Relaxed structures from a DFT study of interstitial O near the interface of SiO2 on Si0.75Ge0.25(110) strained to Si

They can include metastable forms and reference structures, such as a clean host or a free molecule. Learned potentials proposed many of the starting structures, and made any amorphous part.

A periodic cell (Ge24H6O74Si128, charge -2), relaxed in HSE06:
232
Lattice="10.8886 0 0 0 11.5491 0 -0.1192 0.8476 31.2664" pbc="T T T"
Si 1.486 4.087 0.531
Si 1.485 0.321 0.632
Si 7.926 2.162 0.636
Si 7.956 6.075 0.623
Si 2.842 6.033 0.681
Si 1.453 7.901 0.67
Si 2.717 9.881 0.725
Si 2.892 2.205 0.774
Si 6.675 4.133 0.843
Si 6.698 8.029 0.846
Si 8.052 9.937 0.815
Si 6.615 0.221 0.862
Si -0.005 0.308 2.507
Si 9.485 2.205 2.458
Si 0.01 4.123 2.451
Si 9.484 6.025 2.459
Ge 0.004 7.954 2.583
Si 9.528 9.93 2.621
Si 4.014 6.045 2.712
Si 3.984 9.909 2.705
Si 5.34 0.254 2.792
Si 4.037 2.185 2.788
Ge 5.399 4.126 2.82
Ge 5.385 7.992 2.799
Si 1.231 0.275 4.536
Si 8.157 2.199 4.467
Si 1.277 4.167 4.486
Si 8.201 6.049 4.493
Si 6.779 0.297 4.622
Ge 2.608 2.206 4.648
Si 2.664 6.05 4.607
Si 1.296 7.948 4.619
Ge 2.643 9.908 4.648
Ge 8.18 9.91 4.607
Si 6.856 4.136 4.665
Si 6.82 7.947 4.675
Si 10.852 0.251 6.498
Ge 9.465 2.176 6.481
Ge -0.02 4.16 6.496
Si 4.08 6.051 6.508
Si 9.497 6.099 6.463
Si 5.462 0.266 6.568
Ge 4.078 2.219 6.594
Si 5.474 4.156 6.561
Si -0.025 7.989 6.557
Si 5.436 7.978 6.576
Si 4.085 9.906 6.573
Si 9.511 9.897 6.584
Ge 8.135 6.075 8.428
Ge 1.347 0.279 8.452
Si 6.798 0.276 8.495
Si 2.704 2.234 8.533
Si 8.132 2.201 8.473
Si 1.336 4.119 8.484
Si 6.781 4.115 8.495
Ge 2.721 6.064 8.482
Si 1.34 8.011 8.484
Si 6.755 8.018 8.527
Si 2.745 9.886 8.51
Si 8.154 9.908 8.505
Si -0.022 0.285 10.416
Si 9.496 2.2 10.397
Si -0.001 4.099 10.419
Si 4.086 6.104 10.438
Ge 9.554 6.081 10.41
Si 0.033 8.04 10.445
Si 9.52 9.917 10.425
Ge 5.412 11.828 10.448
Si 4.021 2.219 10.462
Ge 5.427 4.141 10.461
Si 5.442 8.002 10.482
Si 4.045 9.872 10.479
Si 8.144 2.208 12.329
Si 1.365 11.818 12.314
Si 2.701 2.197 12.391
Si 1.344 4.114 12.355
Si 6.792 4.108 12.416
Ge 2.702 6.085 12.375
Ge 8.138 6.075 12.395
Si 1.329 8.044 12.42
Si 6.747 8.019 12.447
Si 2.733 9.921 12.434
Ge 8.174 9.921 12.408
Si 6.78 11.854 12.407
Ge 9.559 2.197 14.239
Si 4.058 2.188 14.318
Si 5.447 4.076 14.341
Si 0.018 4.157 14.287
Si 9.565 6.079 14.297
Ge 0.113 11.797 14.326
Si 5.428 11.844 14.332
Ge 4.137 6.094 14.362
Si -0.021 8.013 14.357
Si 5.45 8.082 14.423
Si 9.527 9.92 14.38
Si 4.016 9.953 14.445
Si 1.462 4.106 16.144
Si 2.7 2.113 16.223
Si 6.819 4.066 16.244
Si 2.688 6.07 16.248
Ge 8.126 6.057 16.189
Si 6.81 11.841 16.237
Ge 8.304 2.168 16.306
Si 8.193 9.967 16.324
Ge 1.297 8.037 16.377
Si 6.795 8.057 16.379
Si 2.619 10.048 16.395
Si 1.136 11.903 16.477
Si 4.1 2.189 18.127
Si 0.202 4.2 18.077
Si 4.051 5.997 18.134
Si 9.55 5.973 18.072
Si 5.434 11.808 18.139
Si 5.441 4.112 18.152
Si 9.74 2.297 18.273
Si 5.33 7.94 18.294
Si 10.633 8.04 18.263
Si 4.045 9.953 18.319
Si 9.412 10.085 18.354
H 3.236 2.199 19.342
O 8.552 2.872 19.288
O 1.357 11.446 19.279
Si 10.628 11.902 19.316
O 8.578 5.587 19.357
O 6.328 4.203 19.549
O 1.115 4.364 19.462
O 3.194 5.973 19.544
O 6.327 11.736 19.515
O 8.253 9.956 19.554
O 6.041 7.647 19.778
Si 7.907 4.208 19.885
O 3.42 10.129 19.851
Si 1.978 5.359 20.398
Si 0.371 7.962 20.504
Si 2.002 10.612 20.508
Si 7.251 10.824 20.47
O 10.272 12.046 20.819
O 1.088 6.573 20.973
O 1.238 9.254 20.951
H 9.984 8.03 21.248
Si 6.041 8.145 21.303
O 6.454 9.7 21.336
O 8.165 4.172 21.462
O 7.774 11.874 21.558
O 2.538 4.55 21.675
O 2.122 11.447 21.889
O 4.586 8.065 22.027
O 6.993 7.208 22.257
O 3.062 2.136 22.615
O 4.949 3.982 22.633
Si 3.349 3.713 22.755
Si 8.696 4.575 22.901
O 9.177 6.129 23.009
Si 7.602 0.788 23.061
Si 2.075 0.956 23.096
O 6.531 1.98 23.177
O 9.928 3.653 23.364
Si 8.093 7.254 23.451
O 0.678 1.608 23.614
Si 4.434 8.268 23.616
Si 6.068 3.426 23.67
O 8.406 8.847 23.656
O 8.98 1.21 23.772
O 7.377 4.358 23.84
O 6.971 11.125 23.903
O 3.231 9.257 23.988
Si 10.171 2.23 24.099
H 0.34 9.754 24.136
O 2.923 4.082 24.29
O 4.088 6.821 24.272
O 5.816 8.837 24.253
Si 7.206 9.647 24.433
O 2.647 11.741 24.422
O 7.807 6.835 25.021
O 0.814 9.854 24.962
Si 2.386 10.237 24.956
O 5.335 3.352 25.124
Si 3.861 3.824 25.587
O 10.086 2.531 25.719
Si 3.56 6.69 25.791
O 1.965 6.949 25.868
O 7.566 9.818 26.007
O 10.242 7.134 26.155
O 9.025 4.867 26.322
Si 8.768 6.461 26.264
O 3.929 5.233 26.388
O 3.229 2.677 26.52
O 2.86 10.045 26.503
H 6.714 12.203 26.467
O 4.322 7.84 26.619
Si 9.451 3.424 26.903
Si 0.763 7.055 26.929
Si 6.772 10.84 26.99
O 5.294 10.271 27.208
Si 4.046 9.283 27.29
O 8.134 2.791 27.625
O 8.075 7.013 27.617
O 1.365 1.3 27.819
Si 2.632 2.285 27.95
O 0.854 5.792 27.92
O 0.988 8.316 27.902
O 10.481 3.587 28.15
O 7.475 10.857 28.449
O 9.858 12.018 28.57
O 2.156 3.636 28.709
O 9.672 9.421 28.75
Si 0.772 4.468 28.803
O 3.73 1.504 28.85
O 7.35 4.941 28.935
O 3.839 8.904 28.859
Si 7.456 3.346 28.985
Si 7.391 6.539 28.986
Si 0.529 12.118 28.982
O 5.939 2.82 29.083
O 5.889 7.137 29.093
Si 0.348 9.182 29.077
Si 8.92 10.807 29.108
O 1.1 10.614 29.157
Si 4.794 2.071 29.922
Si 4.744 7.996 29.852
O 8.306 2.92 30.312
O 8.288 6.972 30.281
O 0.649 1.324 30.411
O 0.528 4.836 30.364
O 0.477 8.517 30.542
O 3.759 6.992 30.658
O 8.831 10.915 30.71
O 5.495 0.914 30.803
O 3.99 3.062 30.915
O 5.503 8.995 30.867
H 3.542 10.744 30.853
H 5.576 5.027 30.999

A periodic cell (Ge24H6O74Si128, charge +1, net moment 1 μB), relaxed in HSE06:
232
Lattice="10.8886 0 0 0 11.5491 0 -0.1192 0.8476 31.2664" pbc="T T T"
Si 1.5 4.085 0.545
Si 1.497 0.318 0.642
Si 7.958 6.073 0.642
Si 7.929 2.155 0.65
Si 2.853 6.027 0.69
Si 1.46 7.895 0.656
Si 2.723 9.874 0.727
Si 2.901 2.2 0.787
Si 8.057 9.935 0.812
Si 6.616 0.218 0.867
Si 6.68 4.129 0.852
Si 6.7 8.03 0.854
Si -0.003 0.297 2.519
Si 9.486 2.199 2.471
Si 0.009 4.114 2.457
Si 9.484 6.02 2.475
Ge 0.005 7.946 2.575
Si 9.527 9.925 2.625
Si 4.016 6.045 2.725
Si 3.976 9.905 2.715
Si 5.337 0.242 2.801
Si 4.04 2.183 2.804
Ge 5.402 4.119 2.829
Ge 5.385 7.988 2.811
Si 8.15 2.187 4.471
Si 1.269 4.164 4.489
Si 8.195 6.039 4.501
Si 1.221 0.271 4.554
Si 6.77 0.29 4.631
Si 2.657 6.043 4.612
Si 1.283 7.943 4.618
Ge 8.178 9.899 4.609
Ge 2.601 2.194 4.658
Si 6.849 4.132 4.681
Si 6.813 7.945 4.688
Ge 2.635 9.895 4.657
Si 10.841 0.236 6.523
Ge 9.449 2.172 6.488
Ge 10.858 4.144 6.499
Si 4.064 6.046 6.513
Si 9.482 6.095 6.473
Si 5.447 0.253 6.573
Ge 4.06 2.212 6.605
Si 5.459 4.143 6.57
Si 5.424 7.966 6.585
Si 10.853 7.976 6.56
Si 4.067 9.902 6.584
Si 9.496 9.892 6.592
Ge 8.113 6.059 8.431
Ge 1.326 0.275 8.489
Si 6.772 0.271 8.502
Si 2.691 2.219 8.549
Si 8.113 2.186 8.477
Si 1.316 4.113 8.49
Si 6.756 4.107 8.508
Ge 2.704 6.049 8.481
Si 1.317 8.005 8.492
Si 6.731 8.015 8.539
Si 2.726 9.871 8.521
Si 8.134 9.897 8.509
Si 9.467 2.193 10.403
Si -0.026 4.08 10.418
Si 4.058 6.096 10.439
Ge 9.528 6.07 10.411
Si 0.001 8.026 10.446
Si 9.49 9.912 10.429
Si 3.991 2.21 10.488
Ge 5.405 4.124 10.479
Si 5.417 7.988 10.493
Si 4.012 9.87 10.494
Ge 5.39 11.813 10.459
Si 10.84 11.821 10.459
Si 8.117 2.195 12.331
Si 2.666 2.188 12.421
Si 1.302 4.106 12.359
Si 6.764 4.105 12.44
Ge 2.651 6.072 12.353
Ge 8.124 6.057 12.397
Si 1.284 8.036 12.422
Si 6.727 8.001 12.449
Si 2.691 9.904 12.449
Ge 8.142 9.909 12.402
Si 1.323 11.814 12.384
Si 6.749 11.851 12.421
Si 4.036 2.19 14.336
Ge 9.498 2.23 14.265
Si -0.007 4.156 14.3
Ge 4.063 6.08 14.332
Si 9.523 6.073 14.318
Si 5.395 11.829 14.344
Si 5.396 4.094 14.351
Si -0.046 7.996 14.369
Si 5.408 8.031 14.402
Si 4.02 9.921 14.418
Si 9.466 9.877 14.39
Ge 0.008 11.788 14.385
Ge 8.127 2.217 16.244
Si 1.405 4.116 16.178
Ge 8.079 6.055 16.205
Si 2.774 2.205 16.307
Si 6.688 4.123 16.295
Si 2.671 6.059 16.251
Si 8.062 9.891 16.272
Si 6.742 11.821 16.262
Si 1.39 11.859 16.348
Ge 1.285 8.009 16.379
Si 6.679 8.003 16.387
Si 2.734 9.931 16.426
Si 0.128 4.251 18.095
Si 9.491 6.011 18.092
Si 9.44 2.562 18.199
Si 3.945 6.037 18.192
Si 9.401 9.874 18.174
Si 5.473 11.817 18.234
Si 4.125 2.199 18.257
Si 5.364 4.191 18.269
Si 10.7 7.959 18.308
Si 0.103 11.541 18.293
Si 5.3 7.927 18.372
Si 4.076 9.961 18.428
O 10.121 1.248 18.84
O 8.29 3.036 19.233
H 3.192 2.15 19.419
O 8.512 5.721 19.388
O 1.04 4.274 19.477
O 2.997 6.033 19.535
O 1.079 11.181 19.525
O 6.48 11.757 19.529
O 8.544 10.103 19.559
O 6.208 4.429 19.673
O 6.095 7.665 19.801
O 3.371 10.165 19.917
Si 7.795 4.386 19.958
Si 1.884 5.282 20.429
Si 7.451 10.867 20.463
Si 0.337 7.869 20.606
Si 1.957 10.464 20.661
O 0.917 6.417 21.045
O 1.315 9.057 21.119
H 9.919 8.045 21.264
Si 6.136 8.192 21.327
O 6.655 9.721 21.277
O 8.228 4.239 21.475
O 8.11 11.881 21.527
O 2.554 4.461 21.627
O 4.671 8.199 22.022
O 1.954 11.402 21.965
O 7.047 7.234 22.282
O 3.095 2.057 22.562
O 4.973 3.924 22.571
Si 3.38 3.64 22.72
Si 7.722 0.804 23.024
O 6.657 2.004 23.027
Si 8.716 4.611 22.95
O 9.209 6.156 23.064
Si 2.085 0.948 23.155
O 9.932 3.662 23.391
Si 8.127 7.283 23.509
O 0.708 1.664 23.618
Si 6.102 3.393 23.616
Si 4.485 8.323 23.625
O 8.456 8.874 23.681
O 9.058 1.205 23.811
O 7.368 4.375 23.833
O 7.011 11.138 23.778
O 3.272 9.307 23.979
Si 10.211 2.267 24.166
O 2.95 4.015 24.243
O 4.117 6.862 24.226
H 0.421 9.562 24.181
O 5.868 8.881 24.27
Si 7.254 9.703 24.432
O 2.666 11.756 24.471
O 5.348 3.246 25.048
O 0.852 9.857 24.983
Si 2.422 10.238 24.993
O 7.821 6.862 25.061
Si 3.898 3.779 25.545
O 10.129 2.556 25.766
Si 3.6 6.681 25.754
O 2.002 6.932 25.855
O 7.617 9.947 25.983
O 10.277 7.128 26.148
O 9.031 4.874 26.332
O 4.001 5.212 26.293
Si 8.799 6.472 26.296
O 3.253 2.674 26.511
O 2.912 10.039 26.523
H 6.625 12.25 26.498
O 4.357 7.819 26.601
Si 9.468 3.447 26.946
Si 0.802 7.058 26.924
Si 6.776 10.889 27.012
O 5.348 10.215 27.239
Si 4.086 9.248 27.304
O 8.154 2.794 27.649
O 8.121 7.029 27.651
O 1.388 1.313 27.823
Si 2.658 2.295 27.948
O 0.893 5.808 27.928
O 1.011 8.335 27.88
O 10.497 3.616 28.185
O 7.501 10.913 28.454
O 9.886 12.04 28.586
O 2.186 3.649 28.703
O 9.692 9.442 28.747
O 3.756 1.515 28.848
Si 0.807 4.486 28.813
O 3.851 8.86 28.863
Si 7.479 3.349 29.01
O 7.401 4.945 28.965
Si 7.426 6.543 29.011
Si 0.558 12.127 28.988
O 5.957 2.84 29.112
O 5.917 7.122 29.114
Si 0.37 9.191 29.063
Si 8.945 10.828 29.112
O 1.126 10.621 29.163
Si 4.807 2.078 29.93
Si 4.761 7.971 29.865
O 8.324 2.911 30.338
O 8.309 6.984 30.313
O 0.679 1.33 30.421
O 0.561 4.848 30.376
O 0.5 8.51 30.525
O 3.781 6.969 30.681
O 8.845 10.917 30.72
O 5.5 0.914 30.812
O 3.997 3.057 30.934
O 5.503 8.983 30.882
H 3.566 10.745 30.87
H 5.575 5.018 31.014

A periodic cell (Ge24H6O73Si128), relaxed in r2SCAN:
231
Lattice="10.8886 0 0 0 11.5491 0 -0.1192 0.8476 31.2664" pbc="T T T"
Si 1.488 0.324 0.629
Si 7.926 2.157 0.648
Si 1.5 4.098 0.553
Si 7.96 6.076 0.641
Si 2.854 6.037 0.693
Si 1.458 7.9 0.656
Si 2.72 9.882 0.714
Si 2.891 2.205 0.784
Si 6.677 4.132 0.847
Si 8.068 9.934 0.815
Si 6.624 0.212 0.863
Si 6.706 8.034 0.851
Si -0.002 0.301 2.516
Si 9.489 2.2 2.468
Si 0.011 4.119 2.464
Si 9.489 6.023 2.474
Ge 0.009 7.95 2.576
Si 9.533 9.923 2.63
Si 4.022 6.047 2.724
Si 3.981 9.903 2.704
Si 5.34 0.246 2.793
Si 4.038 2.181 2.798
Ge 5.396 4.121 2.82
Ge 5.389 7.994 2.803
Si 8.153 2.191 4.476
Si 1.277 4.157 4.499
Si 8.194 6.042 4.503
Si 1.231 0.268 4.553
Si 6.777 0.287 4.628
Si 2.66 6.044 4.614
Si 1.29 7.941 4.617
Ge 2.636 9.899 4.645
Ge 8.177 9.902 4.612
Ge 2.606 2.197 4.656
Si 6.849 4.127 4.669
Si 6.817 7.944 4.68
Si 10.843 0.242 6.52
Ge 9.458 2.167 6.491
Ge 10.861 4.147 6.504
Si 4.072 6.04 6.516
Si 9.488 6.085 6.476
Si 5.449 0.255 6.571
Ge 4.067 2.205 6.602
Si 5.462 4.141 6.566
Si 5.426 7.968 6.58
Si 10.855 7.977 6.559
Si 4.073 9.895 6.573
Si 9.504 9.887 6.59
Ge 8.116 6.059 8.434
Ge 1.337 0.264 8.482
Si 6.782 0.262 8.501
Si 2.694 2.217 8.543
Si 8.117 2.186 8.479
Si 1.326 4.104 8.491
Si 6.766 4.099 8.504
Ge 2.709 6.047 8.485
Si 1.329 7.992 8.487
Si 6.74 8.002 8.535
Si 2.73 9.871 8.512
Si 8.137 9.895 8.508
Si 9.481 2.184 10.405
Si -0.02 4.083 10.421
Si 4.068 6.081 10.442
Ge 9.535 6.058 10.411
Si 0.009 8.015 10.443
Si 9.505 9.896 10.425
Si 10.847 11.816 10.45
Si 4.004 2.199 10.479
Ge 5.409 4.121 10.472
Si 5.422 7.983 10.49
Si 4.027 9.859 10.482
Ge 5.398 11.812 10.458
Si 8.127 2.188 12.336
Si 2.672 2.184 12.41
Si 1.31 4.098 12.365
Si 6.775 4.091 12.427
Ge 8.128 6.05 12.399
Ge 2.669 6.06 12.366
Si 1.3 8.016 12.42
Si 6.737 7.989 12.447
Si 2.7 9.896 12.432
Ge 8.155 9.896 12.399
Si 1.336 11.802 12.373
Si 6.769 11.831 12.415
Si 4.05 2.168 14.32
Ge 9.512 2.212 14.27
Si 0.001 4.148 14.313
Si 5.42 4.069 14.347
Ge 4.093 6.062 14.346
Si 9.522 6.06 14.324
Si 5.413 11.822 14.338
Si -0.035 7.977 14.369
Si 5.42 8.03 14.407
Si 4.025 9.917 14.404
Si 9.479 9.863 14.389
Ge 0.01 11.778 14.364
Si 1.45 4.096 16.172
Ge 8.073 6.051 16.217
Si 2.772 2.164 16.279
Ge 8.193 2.188 16.29
Si 6.734 4.088 16.286
Si 2.723 6.031 16.281
Si 8.072 9.905 16.276
Si 6.745 11.822 16.274
Ge 1.303 7.969 16.377
Si 6.686 8.015 16.402
Si 2.707 9.92 16.396
Si 1.347 11.845 16.354
Si 0.184 4.191 18.09
Si 9.513 5.937 18.075
Si 4.105 2.177 18.234
Si 9.659 2.323 18.2
Si 4.028 5.987 18.222
Si 9.405 9.966 18.185
Si 5.443 11.793 18.236
Si 5.436 4.106 18.257
Si 10.663 7.973 18.267
Si -0.041 11.809 18.281
Si 5.287 7.941 18.382
Si 3.994 9.967 18.406
H 3.179 2.167 19.407
O 8.621 2.75 19.411
O 8.595 5.504 19.381
O 1.04 4.334 19.511
O 6.379 4.106 19.619
O 3.092 5.993 19.577
O 8.522 10.098 19.578
O 6.436 11.738 19.553
O 0.844 11.577 19.654
O 6.108 7.671 19.808
O 3.109 10.252 19.785
Si 7.958 4.128 19.96
Si 1.908 5.337 20.449
Si 0.267 7.917 20.549
Si 7.424 10.861 20.48
Si 1.759 10.64 20.609
O 1.005 6.546 21.033
O 1.049 9.254 21.05
H 9.828 7.943 21.192
Si 6.116 8.188 21.336
O 6.641 9.719 21.319
O 8.267 4.13 21.52
O 8.094 11.889 21.531
O 2.512 4.512 21.687
O 4.635 8.206 22.008
O 1.951 11.454 21.985
O 7.003 7.217 22.303
O 3.111 2.101 22.599
O 4.967 3.983 22.592
Si 3.371 3.691 22.753
Si 7.713 0.833 23.025
O 6.626 2.018 23.024
Si 8.736 4.603 22.972
O 9.198 6.162 23.039
Si 2.102 0.983 23.182
O 9.98 3.716 23.466
Si 8.111 7.279 23.504
Si 6.097 3.417 23.623
Si 4.457 8.332 23.615
O 0.724 1.687 23.665
O 8.431 8.875 23.672
O 9.054 1.264 23.789
O 7.027 11.166 23.803
O 7.382 4.376 23.855
O 3.222 9.29 23.977
Si 10.223 2.291 24.199
O 4.127 6.862 24.227
H 0.405 9.582 24.168
O 2.945 4.055 24.282
O 5.832 8.92 24.254
Si 7.237 9.712 24.43
O 2.698 11.77 24.483
O 0.817 9.921 24.964
Si 2.402 10.253 24.991
O 5.348 3.265 25.061
O 7.815 6.856 25.059
Si 3.903 3.8 25.576
O 10.129 2.536 25.804
Si 3.611 6.696 25.76
O 2.01 6.946 25.849
O 7.594 9.923 25.992
O 10.278 7.14 26.128
O 9.046 4.876 26.338
O 4.017 5.235 26.326
Si 8.802 6.475 26.294
O 3.261 2.686 26.534
O 2.874 10.039 26.526
H 6.667 12.255 26.501
O 4.367 7.849 26.592
Si 0.801 7.054 26.915
Si 9.458 3.443 26.967
Si 6.769 10.891 27.016
O 5.313 10.265 27.22
Si 4.068 9.272 27.304
O 8.129 2.792 27.638
O 8.127 7.04 27.646
O 1.367 1.322 27.802
O 0.878 5.783 27.895
O 1.014 8.321 27.883
Si 2.644 2.292 27.961
O 10.472 3.606 28.222
O 7.479 10.89 28.469
O 9.864 12.039 28.564
O 2.172 3.645 28.724
O 9.684 9.435 28.724
Si 0.791 4.486 28.827
O 3.73 1.493 28.862
O 7.381 4.95 28.938
O 3.841 8.877 28.862
Si 7.452 3.351 29.002
Si 7.421 6.55 29.005
Si 0.538 12.133 28.973
O 5.927 2.84 29.087
O 5.912 7.143 29.095
Si 0.362 9.19 29.058
O 1.114 10.626 29.138
Si 8.937 10.819 29.11
Si 4.796 2.069 29.931
Si 4.758 7.986 29.863
O 8.305 2.907 30.321
O 8.312 6.984 30.302
O 0.66 1.341 30.403
O 0.547 4.88 30.379
O 0.486 8.515 30.522
O 3.78 6.975 30.671
O 8.868 10.911 30.718
O 5.51 0.907 30.798
H 3.551 10.747 30.844
O 3.996 3.059 30.93
O 5.506 9.002 30.872
H 5.583 5.027 30.998
